Relaxed point defects in La3InS6 (P21212)

Each is one defect in a periodic cell, named by the atoms that it adds and removes. Nearby atoms may have rearranged, and its site needn't be the most stable one. Unless it was free, the lattice is the bulk crystal's, which may come from another functional.

One S vacancy (In12La36S71, charge +2), loosely relaxed in r2SCAN:
119
Lattice="0 0 12.2702 14.0137 0 0 0 17.0011 0" pbc="T T T"
In 7.028 8.525 0.291
S 4.393 0.295 1.039
La 0.509 3.556 1.007
S 9.457 3.673 1.042
S 5.427 4.135 1.026
La 11.166 6.02 1.003
La 3.704 6.591 0.997
S 8.432 6.667 1.042
S 13.759 10.093 1.004
S 5.514 10.288 1.028
La 10.526 10.384 0.992
La 2.699 10.91 1.009
S 8.606 12.852 1.034
La 13.541 13.238 0.998
S 4.535 13.283 1.044
S 9.608 16.705 1.033
In 7.001 16.985 1.037
S 12.565 1.44 1.066
S 1.454 15.479 1.067
S 2.408 4.855 2.942
S 12.505 4.467 2.97
S 11.476 8.18 3
S 2.514 8.725 3.013
S 8.466 9.971 3.015
S 11.564 12.186 3.037
S 12.535 15.183 3.043
S 7.269 1.723 3.082
S 1.499 1.785 3.09
La 10.478 1.838 3.086
La 4.323 2.41 3.088
La 7.484 4.733 3.101
S 5.584 7.022 3.072
La 6.515 12.237 3.079
S 1.581 12.595 3.059
La 9.688 14.579 3.079
La 3.532 15.126 3.095
S 6.734 15.265 3.081
In 13.97 8.754 3.285
In 13.997 16.992 3.805
In 7.045 8.512 4.471
S 4.399 0.285 5.126
S 12.561 1.542 5.13
S 9.51 3.696 5.108
La 0.51 3.75 5.095
S 5.383 4.134 5.121
La 11.335 6.085 5.102
La 3.475 6.623 5.078
S 8.508 6.665 5.122
S 0.267 6.797 5.087
S 5.519 10.312 5.115
La 10.507 10.409 5.087
La 2.703 10.934 5.108
S 8.605 12.859 5.117
S 4.534 13.296 5.127
La 13.513 13.311 5.109
S 9.616 16.718 5.119
In 7.005 16.997 5.127
S 13.72 10.317 5.212
S 1.452 15.505 5.161
S 12.441 4.384 7.144
S 2.463 4.812 7.137
S 5.558 6.987 7.104
S 11.41 8.216 7.14
In 0.005 8.434 7.141
S 2.598 8.783 7.137
S 8.435 9.979 7.091
S 11.518 12.241 7.136
S 1.62 12.65 7.149
S 7.279 1.735 7.173
S 1.468 1.833 7.153
La 10.491 1.868 7.182
La 4.318 2.4 7.17
La 7.513 4.743 7.167
La 6.51 12.245 7.168
La 9.677 14.602 7.168
La 3.531 15.125 7.187
S 12.526 15.234 7.15
S 6.732 15.272 7.172
In 0.006 0.021 7.904
In 6.999 8.479 8.496
S 13.721 10.311 9.066
S 4.398 0.285 9.22
S 9.511 3.697 9.244
La 0.505 3.751 9.192
S 5.384 4.137 9.215
La 11.331 6.084 9.179
La 3.473 6.622 9.174
S 8.503 6.676 9.207
S 0.266 6.798 9.193
S 5.527 10.303 9.217
La 10.507 10.403 9.151
La 2.709 10.928 9.174
S 8.606 12.856 9.207
S 4.534 13.293 9.228
La 13.517 13.306 9.18
S 9.615 16.714 9.227
In 7.004 16.998 9.217
S 12.563 1.532 9.268
S 1.449 15.513 9.27
In 13.971 8.751 10.997
S 5.602 7.023 11.146
S 1.492 1.773 11.202
La 7.498 4.729 11.238
S 8.476 9.988 11.188
S 11.558 12.178 11.223
S 1.591 12.588 11.23
S 12.52 15.17 11.243
S 7.269 1.721 11.26
La 10.482 1.834 11.275
La 4.321 2.405 11.255
S 12.505 4.468 11.32
S 2.414 4.851 11.324
S 11.475 8.177 11.278
S 2.518 8.719 11.269
La 6.514 12.241 11.259
La 9.68 14.569 11.262
La 3.54 15.123 11.283
S 6.734 15.263 11.262
In 0.017 16.957 11.94

One La vacancy (In12La35S72, charge -3), relaxed in r2SCAN:
119
Lattice="0 0 12.2702 14.0137 0 0 0 17.0011 0" pbc="T T T"
In 6.978 8.574 0.349
S 4.409 0.32 1.039
S 9.479 3.712 1.036
La 0.501 3.756 1.009
S 5.405 4.144 1.034
La 11.326 6.102 1.008
S 0.239 6.728 1.006
S 8.473 6.712 1.019
La 3.425 6.796 0.991
S 13.58 10.155 1.006
S 5.481 10.35 1.018
La 10.567 10.373 0.987
S 8.624 12.876 1.036
La 13.735 13.111 1.01
S 9.623 16.716 1.037
In 7.008 16.987 1.038
S 12.574 1.492 1.062
S 4.632 13.448 1.055
S 1.466 15.53 1.087
S 2.484 4.794 3.027
S 5.555 6.999 3.017
In 0.016 8.532 3.023
S 8.473 10.006 3.033
La 6.455 12.227 3.027
S 12.556 15.161 3.022
S 7.29 1.744 3.078
S 1.474 1.823 3.063
La 10.488 1.871 3.083
La 4.325 2.419 3.082
S 12.396 4.35 3.058
La 7.493 4.768 3.063
S 11.392 8.177 3.081
S 2.567 8.676 3.122
S 11.555 12.195 3.059
S 1.584 12.726 3.15
La 9.721 14.561 3.087
La 3.517 15.084 3.092
S 6.773 15.294 3.102
In 14.008 16.986 3.736
In 6.997 8.509 4.373
La 2.673 10.898 4.959
In 7.015 -0.002 5.122
S 4.405 0.289 5.132
S 12.572 1.496 5.142
S 9.474 3.692 5.125
La 0.498 3.762 5.094
S 5.414 4.126 5.129
La 11.316 6.083 5.106
S 0.211 6.735 5.108
La 3.444 6.665 5.075
S 8.467 6.678 5.114
S 13.719 10.214 5.107
S 5.532 10.318 5.125
La 10.549 10.385 5.083
S 8.592 12.872 5.118
S 4.546 13.303 5.142
La 13.555 13.269 5.1
S 9.628 16.725 5.13
S 1.427 15.578 5.23
S 1.471 1.859 7.149
S 12.397 4.326 7.141
S 2.479 4.799 7.14
S 5.555 7.001 7.115
S 11.391 8.211 7.139
In 0.008 8.486 7.144
S 2.589 8.797 7.147
S 8.453 9.998 7.114
S 11.533 12.206 7.144
S 1.633 12.598 7.147
S 7.289 1.728 7.173
La 10.502 1.865 7.181
La 4.321 2.407 7.174
La 7.498 4.757 7.164
La 6.5 12.237 7.17
La 9.685 14.574 7.167
La 3.509 15.094 7.199
S 12.508 15.196 7.154
S 6.742 15.28 7.174
In 0.017 0.001 7.801
In 7 8.503 8.503
In 7.013 0 9.229
S 4.402 0.292 9.226
S 12.578 1.483 9.245
S 9.475 3.693 9.224
La 0.493 3.756 9.197
S 5.413 4.129 9.208
La 11.325 6.08 9.172
S 0.214 6.731 9.172
La 3.454 6.659 9.196
S 8.477 6.669 9.196
S 13.717 10.212 9.178
S 5.527 10.324 9.199
La 10.543 10.379 9.182
S 8.595 12.88 9.214
S 4.548 13.303 9.224
La 13.568 13.263 9.205
S 1.44 15.554 9.236
S 9.627 16.719 9.218
La 2.666 10.903 9.333
S 1.476 1.819 11.246
S 12.396 4.351 11.234
S 2.482 4.79 11.244
S 5.565 7.026 11.207
S 11.392 8.172 11.203
S 2.562 8.671 11.155
S 8.472 9.998 11.175
S 11.554 12.193 11.209
S 1.585 12.715 11.162
S 6.768 15.295 11.248
S 7.29 1.744 11.267
La 10.493 1.871 11.269
La 4.326 2.421 11.267
La 7.482 4.78 11.266
In 0.013 8.528 11.261
La 6.458 12.224 11.313
La 9.717 14.559 11.266
La 3.517 15.072 11.305
S 12.548 15.146 11.287
In 0.003 16.98 11.934

One La vacancy (In12La35S72, charge -2, atomic moments summing to 0.7 μB), relaxed in r2SCAN:
119
Lattice="0 0 12.2702 14.0137 0 0 0 17.0011 0" pbc="T T T"
In 6.962 8.58 0.354
In 7.006 0.003 1.034
S 4.399 0.299 1.039
S 9.472 3.711 1.037
La 0.506 3.757 1.012
S 5.422 4.131 1.033
La 11.32 6.103 1.008
S 0.233 6.732 1.009
S 8.461 6.715 1.024
La 3.404 6.793 0.993
S 13.579 10.16 1.008
S 5.469 10.403 1.024
La 10.564 10.364 0.991
S 8.622 12.866 1.035
La 13.728 13.108 1.013
S 4.709 13.47 1.049
S 9.616 16.714 1.041
S 12.571 1.493 1.069
S 1.468 15.534 1.078
S 12.398 4.35 3.049
S 2.478 4.799 3.04
S 5.552 7.007 3.009
In 0.017 8.536 3.022
S 8.463 9.985 3.025
S 12.561 15.149 3.026
S 7.281 1.727 3.083
S 1.477 1.818 3.067
La 10.49 1.88 3.092
La 4.317 2.428 3.072
La 7.497 4.769 3.07
S 11.391 8.183 3.077
S 2.571 8.672 3.133
La 6.501 12.201 3.07
S 11.556 12.191 3.061
S 1.614 12.727 3.132
La 9.73 14.55 3.076
La 3.478 15.13 3.131
S 6.739 15.278 3.065
In 13.995 16.991 3.727
In 6.997 8.495 4.387
La 2.678 10.892 4.971
S 4.401 0.299 5.139
S 12.567 1.487 5.15
S 9.469 3.696 5.132
La 0.487 3.763 5.096
S 5.411 4.123 5.117
La 11.328 6.08 5.094
S 0.226 6.743 5.108
La 3.445 6.659 5.088
S 8.474 6.677 5.124
S 13.726 10.223 5.102
S 5.536 10.309 5.136
La 10.552 10.377 5.087
S 8.606 12.871 5.121
S 4.553 13.308 5.125
La 13.56 13.262 5.103
S 9.612 16.703 5.115
In 7.005 16.999 5.128
S 1.421 15.58 5.23
S 1.474 1.854 7.148
S 12.391 4.333 7.148
S 2.467 4.796 7.135
S 5.556 6.999 7.113
S 11.395 8.205 7.139
In 0.011 8.492 7.143
S 2.592 8.792 7.147
S 8.458 10.001 7.111
S 11.536 12.201 7.139
S 1.639 12.605 7.149
S 7.28 1.725 7.173
La 10.494 1.868 7.179
La 4.318 2.432 7.181
La 7.488 4.756 7.168
La 6.504 12.235 7.172
La 9.697 14.567 7.17
La 3.518 15.09 7.194
S 12.513 15.185 7.151
S 6.742 15.274 7.173
In 0.002 0.006 7.783
In 7.004 8.499 8.485
In 7.006 0 9.22
S 4.402 0.297 9.217
S 12.572 1.477 9.244
S 9.471 3.694 9.218
La 0.49 3.758 9.195
S 5.415 4.132 9.224
La 11.327 6.084 9.187
La 3.447 6.649 9.185
S 0.219 6.74 9.173
S 8.476 6.673 9.198
S 13.724 10.22 9.185
S 5.531 10.316 9.2
La 10.547 10.376 9.175
S 8.607 12.878 9.212
S 4.558 13.308 9.24
La 13.57 13.259 9.198
S 1.436 15.557 9.222
S 9.613 16.707 9.225
La 2.674 10.896 9.324
S 2.567 8.671 11.147
S 1.475 1.815 11.244
S 12.399 4.348 11.241
S 2.473 4.794 11.24
S 5.558 7.034 11.216
S 11.39 8.183 11.21
S 8.469 9.982 11.185
S 11.556 12.189 11.214
S 1.614 12.717 11.179
S 7.282 1.731 11.261
La 10.494 1.876 11.266
La 4.315 2.431 11.269
La 7.49 4.785 11.266
In 0.015 8.535 11.264
La 6.508 12.204 11.273
La 9.728 14.554 11.269
La 3.479 15.125 11.252
S 12.557 15.135 11.281
S 6.742 15.282 11.277
In 14.004 16.986 11.926

One In vacancy (In11La36S72, charge -3), loosely relaxed in r2SCAN:
119
Lattice="0 0 12.2702 14.0137 0 0 0 17.0011 0" pbc="T T T"
In 7.006 8.501 0.507
S 12.62 1.477 0.936
S 1.396 15.52 0.932
S 4.404 0.307 1.021
S 5.443 4.166 1.03
La 11.379 6.027 1.026
S 8.536 6.647 1.04
La 3.511 6.659 1.008
S 0.289 6.768 1.025
S 13.722 10.231 1.026
La 10.5 10.341 1.009
S 5.475 10.354 1.036
La 2.633 10.973 1.024
S 8.572 12.836 1.031
S 9.608 16.69 1.024
In 7.007 -0.001 1.066
S 9.559 3.65 1.069
La 0.59 3.655 1.069
La 13.424 13.345 1.066
S 4.452 13.352 1.065
S 5.628 7.041 3.022
S 8.384 9.961 3.023
S 12.427 15.181 3.049
S 7.299 1.723 3.084
La 10.733 1.704 3.109
S 1.586 1.819 3.056
La 4.272 2.451 3.082
S 12.481 4.292 3.074
La 7.566 4.696 3.08
S 2.519 4.916 3.064
S 11.402 8.17 3.065
In -0.001 8.499 3.073
S 2.609 8.833 3.064
S 11.495 12.084 3.063
La 6.447 12.306 3.074
S 1.531 12.707 3.074
La 9.741 14.549 3.086
La 3.278 15.296 3.112
S 6.715 15.277 3.084
In 7.007 8.5 4.557
In 7.005 0 5.1
S 4.407 0.313 5.146
La 0.57 3.622 5.071
S 9.553 3.661 5.098
S 5.449 4.174 5.128
La 11.383 6.037 5.108
La 3.513 6.656 5.101
S 8.533 6.654 5.121
S 0.292 6.764 5.107
S 13.723 10.235 5.107
S 5.482 10.349 5.119
La 10.5 10.347 5.101
La 2.632 10.966 5.113
S 8.559 12.827 5.128
S 4.465 13.341 5.096
La 13.441 13.38 5.069
S 9.602 16.691 5.144
S 12.638 1.427 5.269
S 1.372 15.576 5.271
In 14.01 0.001 7.046
S 2.522 4.833 7.148
S 5.62 7.042 7.13
S 11.402 8.201 7.148
In 0 8.5 7.145
S 2.611 8.799 7.148
S 8.394 9.96 7.131
S 7.299 1.732 7.17
S 1.585 1.868 7.201
La 10.596 1.858 7.186
La 4.384 2.434 7.166
S 12.468 4.391 7.172
La 7.557 4.74 7.161
S 11.492 12.167 7.153
La 6.455 12.259 7.163
S 1.541 12.611 7.174
La 9.63 14.567 7.164
La 3.416 15.14 7.186
S 12.428 15.129 7.201
S 6.715 15.267 7.168
In 7.007 8.5 8.672
In 7.007 -0.001 9.215
S 4.413 0.304 9.212
S 12.647 1.413 9.185
La 0.509 3.71 9.199
S 9.52 3.705 9.225
S 5.461 4.166 9.221
La 11.366 6.078 9.195
La 3.514 6.624 9.189
S 8.522 6.657 9.22
S 0.298 6.779 9.202
S 13.715 10.222 9.203
S 5.489 10.342 9.219
La 10.5 10.375 9.189
La 2.646 10.923 9.194
S 8.555 12.835 9.219
S 4.494 13.292 9.222
La 13.504 13.29 9.206
S 1.364 15.587 9.184
S 9.601 16.696 9.212
S 1.555 1.841 11.219
La 10.59 1.847 11.235
S 12.466 4.378 11.231
S 2.52 4.822 11.247
S 5.623 7.049 11.212
S 8.391 9.953 11.212
S 1.55 12.621 11.23
La 3.424 15.147 11.225
S 12.454 15.163 11.217
S 7.296 1.727 11.264
La 4.37 2.419 11.264
La 7.556 4.736 11.278
S 11.402 8.194 11.255
In 0 8.501 11.257
S 2.612 8.807 11.252
S 11.49 12.179 11.251
La 6.46 12.265 11.276
La 9.64 14.581 11.264
S 6.714 15.273 11.264
In 0.001 -0.001 11.703

One In vacancy (In11La36S72, charge -2, atomic moments summing to 0.7 μB), loosely relaxed in r2SCAN:
119
Lattice="0 0 12.2702 14.0137 0 0 0 17.0011 0" pbc="T T T"
In 7.007 8.499 0.499
S 1.387 15.552 0.949
S 4.398 0.301 1.03
S 12.621 1.446 0.951
S 5.442 4.161 1.037
La 11.37 6.04 1.024
La 3.512 6.643 1.011
S 8.533 6.653 1.044
S 0.285 6.765 1.027
S 13.725 10.233 1.029
S 5.48 10.347 1.039
La 10.501 10.356 1.01
La 2.645 10.956 1.024
S 8.568 12.842 1.041
La 13.466 13.323 1.035
S 9.611 16.703 1.029
In 7.004 0.002 1.055
La 0.564 3.668 1.05
S 9.55 3.66 1.063
S 4.457 13.341 1.063
S 5.616 7.034 3.026
S 8.398 9.97 3.028
S 7.299 1.725 3.082
S 1.578 1.834 3.061
La 10.7 1.759 3.105
La 4.313 2.43 3.082
S 12.474 4.307 3.076
La 7.563 4.71 3.081
S 2.491 4.847 3.066
S 11.405 8.191 3.064
In 0.002 8.498 3.075
S 2.611 8.815 3.067
S 11.53 12.18 3.065
La 6.44 12.287 3.078
S 1.542 12.692 3.075
La 9.671 14.583 3.083
S 12.433 15.144 3.065
La 3.305 15.254 3.106
S 6.705 15.277 3.083
In 7.007 8.499 4.554
In 7.004 0.002 5.109
S 4.403 0.304 5.135
La 0.551 3.641 5.089
S 9.544 3.672 5.105
S 5.447 4.166 5.123
La 11.369 6.051 5.11
La 3.508 6.64 5.102
S 8.529 6.657 5.122
S 0.287 6.761 5.108
S 13.726 10.236 5.108
S 5.486 10.343 5.121
La 10.503 10.362 5.104
La 2.646 10.948 5.115
S 8.561 12.835 5.12
S 4.466 13.331 5.102
La 13.478 13.346 5.107
S 9.607 16.701 5.134
S 12.639 1.402 5.24
S 1.37 15.594 5.243
In -0.001 0.001 7.061
S 5.612 7.039 7.121
S 11.403 8.206 7.147
S 2.612 8.791 7.146
S 8.401 9.963 7.122
S 7.297 1.734 7.17
S 1.579 1.871 7.194
La 10.593 1.862 7.184
La 4.379 2.43 7.163
S 12.463 4.379 7.163
La 7.551 4.745 7.166
S 2.516 4.83 7.152
In 0.001 8.499 7.151
S 11.498 12.169 7.155
La 6.458 12.258 7.165
S 1.554 12.616 7.171
La 9.635 14.571 7.163
La 3.418 15.14 7.185
S 12.436 15.128 7.193
S 6.718 15.268 7.169
In 7.007 8.499 8.66
In 7.006 0.001 9.216
S 4.409 0.303 9.215
S 12.652 1.406 9.19
La 0.511 3.711 9.2
S 9.518 3.708 9.221
S 5.453 4.162 9.219
La 11.363 6.079 9.197
La 3.515 6.625 9.191
S 8.521 6.663 9.221
S 0.292 6.775 9.202
S 13.721 10.224 9.204
S 5.497 10.339 9.22
La 10.498 10.372 9.193
La 2.653 10.915 9.196
S 8.56 12.839 9.219
S 4.493 13.292 9.223
La 13.504 13.289 9.202
S 1.36 15.593 9.191
S 9.602 16.698 9.214
S 1.555 1.849 11.222
La 10.586 1.859 11.23
S 12.465 4.372 11.24
S 2.515 4.821 11.249
S 5.615 7.044 11.218
S 8.398 9.959 11.222
S 11.499 12.179 11.25
S 1.558 12.627 11.234
La 3.427 15.145 11.233
S 12.458 15.151 11.22
S 7.297 1.73 11.265
La 4.369 2.42 11.266
La 7.55 4.742 11.274
S 11.402 8.201 11.259
In 0 8.499 11.256
S 2.611 8.8 11.256
La 6.461 12.263 11.275
La 9.643 14.58 11.265
S 6.717 15.273 11.265
In -0.001 0.001 11.64

One interstitial S atom (In12La36S73, charge -2), relaxed in r2SCAN:
121
Lattice="0 0 12.2702 14.0137 0 0 0 17.0011 0" pbc="T T T"
In 6.955 8.464 0.352
S 4.444 0.212 1.031
S 2.981 3.4 1.029
La 0.335 3.613 0.989
S 9.538 3.699 1.036
S 5.786 4.127 1.034
La 11.353 6.082 1.005
La 3.488 6.184 0.983
S 0.287 6.717 1.001
S 8.554 6.731 1.032
S 13.739 10.204 1.008
S 5.541 10.341 1.035
La 10.501 10.338 0.998
La 2.681 10.855 1.009
S 8.599 12.855 1.035
La 13.531 13.242 1.015
S 4.515 13.287 1.049
S 9.602 16.683 1.038
In 7.009 16.98 1.038
S 12.498 1.399 1.051
S 1.444 15.502 1.053
S 5.576 7.021 2.978
S 11.42 8.227 3.036
S 8.442 10.004 3.038
S 11.528 12.195 3.03
S 1.592 12.641 3.046
S 7.318 1.7 3.099
La 10.474 1.875 3.101
La 4.353 2.435 3.105
S 12.382 4.361 3.088
La 7.563 4.788 3.093
In 0.02 8.473 3.058
S 2.599 8.805 3.071
La 6.503 12.253 3.079
La 9.688 14.575 3.09
La 3.516 15.16 3.086
S 6.743 15.245 3.094
S 12.533 15.181 3.079
S 1.416 1.769 3.162
S 2.438 4.926 3.45
In 13.973 16.998 3.895
In 6.985 8.493 4.406
S 9.483 3.708 5.138
La 0.506 3.767 5.126
La 11.33 6.109 5.096
La 3.513 6.742 5.126
S 8.524 6.734 5.133
S 0.2 6.842 5.148
S 5.511 10.326 5.114
S 13.715 10.272 5.099
La 10.527 10.372 5.084
La 2.664 10.933 5.088
S 8.602 12.858 5.128
S 4.521 13.308 5.126
La 13.506 13.255 5.106
S 9.617 16.687 5.131
In 7.009 16.995 5.13
S 4.409 0.266 5.153
S 12.501 1.515 5.2
S 5.489 4.162 5.152
S 1.452 15.464 5.177
S 1.492 1.8 7.132
S 12.383 4.398 7.137
S 2.492 4.84 7.13
S 5.636 7.064 7.088
S 11.353 8.263 7.141
In 13.957 8.563 7.145
S 2.581 8.851 7.141
S 8.441 10.038 7.116
S 11.521 12.212 7.148
S 7.29 1.708 7.17
La 10.446 1.865 7.18
La 4.332 2.464 7.161
La 7.527 4.774 7.164
La 6.493 12.256 7.171
S 1.585 12.637 7.153
La 9.692 14.58 7.168
La 3.526 15.142 7.188
S 6.749 15.25 7.173
S 12.543 15.195 7.158
In 0 0.022 7.921
In 7.036 8.534 8.528
La 0.493 3.773 9.132
La 3.518 6.726 9.121
S 0.212 6.836 9.135
S 4.409 0.263 9.188
S 12.504 1.513 9.208
S 9.485 3.709 9.205
S 5.492 4.151 9.167
La 11.334 6.111 9.175
S 8.525 6.722 9.207
S 5.509 10.322 9.216
S 13.717 10.27 9.192
La 10.514 10.376 9.191
La 2.664 10.925 9.199
S 8.601 12.858 9.214
S 4.522 13.299 9.225
La 13.506 13.252 9.194
S 9.617 16.68 9.214
In 7.008 16.991 9.212
S 1.441 15.479 9.253
S 2.451 4.888 10.819
S 1.406 1.747 11.022
S 7.312 1.696 11.243
La 4.34 2.432 11.227
S 12.373 4.372 11.189
La 7.563 4.778 11.241
S 5.561 6.977 11.212
S 11.418 8.227 11.245
In 0.021 8.473 11.229
S 2.604 8.794 11.212
S 8.421 9.974 11.203
S 11.523 12.189 11.25
S 1.59 12.626 11.248
S 12.523 15.164 11.24
La 10.469 1.865 11.257
La 6.502 12.243 11.266
La 9.681 14.57 11.264
La 3.534 15.138 11.284
S 6.742 15.243 11.25
In 0.015 16.983 11.914

One interstitial S atom (In12La36S73, charge -1, atomic moments summing to 0.7 μB), loosely relaxed in r2SCAN:
121
Lattice="0 0 12.2702 14.0137 0 0 0 17.0011 0" pbc="T T T"
In 6.98 8.487 0.345
La 3.473 6.438 0.933
S 4.421 0.26 1.039
La 0.235 3.633 1.009
S 9.538 3.703 1.04
S 5.782 4.12 1.029
La 11.333 6.102 1.004
S 0.28 6.723 0.987
S 8.541 6.727 1.029
S 13.745 10.205 1.002
S 5.529 10.335 1.029
La 10.508 10.354 0.991
La 2.679 10.88 1.006
S 8.599 12.855 1.034
La 13.522 13.246 1.012
S 4.515 13.295 1.046
S 9.592 16.682 1.036
In 7.005 16.979 1.032
S 12.485 1.374 1.053
S 1.446 15.495 1.058
S 2.906 3.716 1.174
S 5.576 7.012 2.974
S 11.417 8.22 3.044
In 0.015 8.474 3.043
S 2.609 8.774 3.038
S 8.44 10 3.024
S 11.529 12.189 3.036
S 1.592 12.631 3.046
S 7.322 1.698 3.099
S 1.429 1.775 3.137
La 10.467 1.86 3.102
La 4.404 2.386 3.099
S 12.355 4.352 3.104
La 7.566 4.776 3.085
La 6.502 12.255 3.076
La 9.687 14.575 3.088
La 3.509 15.141 3.097
S 12.535 15.17 3.082
S 6.728 15.256 3.089
S 2.384 4.885 3.345
In 13.993 16.982 3.866
In 6.989 8.493 4.404
La 0.475 3.714 5.149
S 9.486 3.701 5.144
S 5.462 4.151 5.134
La 11.329 6.106 5.109
La 3.541 6.697 5.113
S 8.521 6.722 5.121
S 0.249 6.79 5.107
S 13.736 10.239 5.088
S 5.515 10.325 5.108
La 10.519 10.373 5.083
La 2.672 10.921 5.082
S 8.596 12.862 5.124
La 13.513 13.24 5.107
S 4.519 13.307 5.135
S 9.613 16.688 5.136
In 7.007 16.984 5.137
S 4.404 0.273 5.155
S 12.515 1.482 5.195
S 1.45 15.462 5.185
S 12.394 4.378 7.141
S 2.495 4.821 7.105
S 5.637 7.054 7.074
S 11.389 8.253 7.13
In 13.995 8.53 7.133
S 2.603 8.821 7.122
S 8.443 10.025 7.114
S 11.528 12.2 7.14
S 7.285 1.711 7.168
S 1.49 1.791 7.159
La 10.46 1.862 7.191
La 4.332 2.451 7.186
La 7.529 4.761 7.16
La 6.497 12.252 7.169
S 1.598 12.629 7.15
La 9.688 14.577 7.171
La 3.525 15.144 7.201
S 12.538 15.177 7.156
S 6.731 15.258 7.182
In 14.001 0.003 7.905
In 7.036 8.531 8.54
La 0.501 3.768 9.15
La 3.535 6.703 9.103
S 0.231 6.81 9.142
In 6.998 0.004 9.22
S 4.399 0.304 9.233
S 12.536 1.5 9.241
S 9.488 3.703 9.203
S 5.485 4.15 9.183
La 11.332 6.107 9.16
S 8.523 6.709 9.192
S 13.734 10.248 9.185
S 5.507 10.321 9.208
La 10.52 10.375 9.177
La 2.665 10.916 9.19
S 8.598 12.86 9.214
La 13.514 13.245 9.191
S 4.52 13.298 9.227
S 9.611 16.687 9.217
S 1.438 15.492 9.266
S 2.497 4.861 10.845
S 7.301 1.703 11.248
S 1.436 1.806 11.16
S 12.358 4.372 11.182
La 7.57 4.772 11.239
S 5.582 7.005 11.188
S 11.412 8.222 11.229
In 0.011 8.481 11.219
S 2.609 8.774 11.226
S 8.43 9.983 11.19
S 11.528 12.188 11.236
S 1.595 12.622 11.243
S 12.526 15.159 11.235
La 10.458 1.858 11.264
La 4.338 2.476 11.294
La 6.503 12.246 11.262
La 9.681 14.569 11.263
La 3.531 15.141 11.283
S 6.729 15.252 11.254
In 0.021 16.976 11.902

One interstitial La atom (In12La37S72, charge +3), relaxed in r2SCAN:
121
Lattice="0 0 12.2702 14.0137 0 0 0 17.0011 0" pbc="T T T"
In 7.01 8.488 0.225
S 12.44 1.679 1.038
La 0.375 3.939 1.038
S 5.354 4.103 1.049
La 11.26 6.157 1.029
La 3.469 6.625 1.018
S 0.243 6.817 1.035
S 13.788 10.218 1.036
La 10.558 10.399 1.018
La 2.765 10.89 1.032
S 8.694 12.9 1.049
La 13.602 13.097 1.036
S 1.833 14.816 1.039
S 9.672 16.74 1.047
In 7.099 0.005 1.051
La 0.708 0.163 1.079
S 4.084 0.31 1.054
S 9.411 3.747 1.054
S 8.446 6.71 1.058
S 5.579 10.27 1.056
S 4.728 13.233 1.057
S 12.729 15.291 2.921
S 5.521 6.984 3.029
S 8.522 10.001 3.033
S 7.213 1.719 3.062
La 10.435 1.97 3.074
La 4.284 2.406 3.101
S 12.359 4.446 3.093
S 2.429 4.766 3.063
La 7.449 4.781 3.091
S 11.418 8.262 3.076
In 0.008 8.523 3.104
S 2.612 8.771 3.072
La 6.62 12.191 3.089
S 11.6 12.268 3.082
La 9.772 14.619 3.081
La 3.748 15.016 3.111
S 6.779 15.287 3.058
S 1.34 1.803 3.222
S 1.667 12.544 3.178
In 13.796 0.04 4.197
In 7.011 8.498 4.315
In 7.02 0.009 5.12
S 4.409 0.258 5.146
S 9.406 3.73 5.137
S 5.376 4.111 5.132
La 11.264 6.144 5.123
La 3.474 6.629 5.099
S 8.443 6.708 5.141
S 0.251 6.805 5.128
S 13.759 10.24 5.145
S 5.584 10.293 5.139
La 10.568 10.398 5.111
La 2.746 10.866 5.148
S 8.669 12.909 5.121
La 13.568 13.189 5.125
S 9.637 16.732 5.114
La 0.444 3.886 5.151
S 4.639 13.262 5.171
S 1.487 15.513 5.209
S 12.462 1.679 5.273
S 5.518 6.991 7.123
S 8.517 10.01 7.122
S 7.252 1.728 7.187
S 1.46 1.929 7.177
La 10.289 1.895 7.183
La 4.325 2.425 7.187
S 12.354 4.439 7.176
S 2.45 4.81 7.164
La 7.454 4.799 7.193
S 11.399 8.248 7.166
In 14.004 8.516 7.172
S 2.607 8.752 7.166
La 6.607 12.197 7.188
S 11.58 12.244 7.168
S 1.663 12.656 7.175
La 9.712 14.606 7.183
La 3.763 15.07 7.191
S 12.582 15.199 7.164
S 6.793 15.278 7.186
In 0.415 16.769 7.214
In 7.015 8.5 8.403
S 12.484 1.65 9.073
In 7.018 0.011 9.249
S 4.406 0.258 9.229
S 9.41 3.73 9.243
La 0.447 3.881 9.201
S 5.378 4.11 9.24
La 11.269 6.146 9.212
La 3.473 6.626 9.203
S 8.445 6.712 9.241
S 0.253 6.805 9.21
S 13.758 10.235 9.194
S 5.583 10.29 9.235
La 10.563 10.393 9.194
La 2.744 10.865 9.189
S 8.664 12.905 9.243
La 13.564 13.185 9.215
S 4.64 13.26 9.21
S 1.478 15.515 9.18
S 9.636 16.735 9.253
In 13.796 0.05 10.236
S 1.343 1.799 11.177
S 12.361 4.442 11.249
S 5.518 6.978 11.215
In 0.008 8.521 11.244
S 8.519 10 11.221
S 1.662 12.536 11.168
S 7.214 1.718 11.311
La 10.436 1.97 11.289
La 4.287 2.406 11.268
S 2.43 4.762 11.27
La 7.45 4.782 11.286
S 11.417 8.264 11.259
S 2.613 8.769 11.261
La 6.615 12.187 11.288
S 11.597 12.258 11.253
La 9.764 14.614 11.279
La 3.753 15.018 11.265
S 6.775 15.287 11.313
S 12.711 15.254 11.42
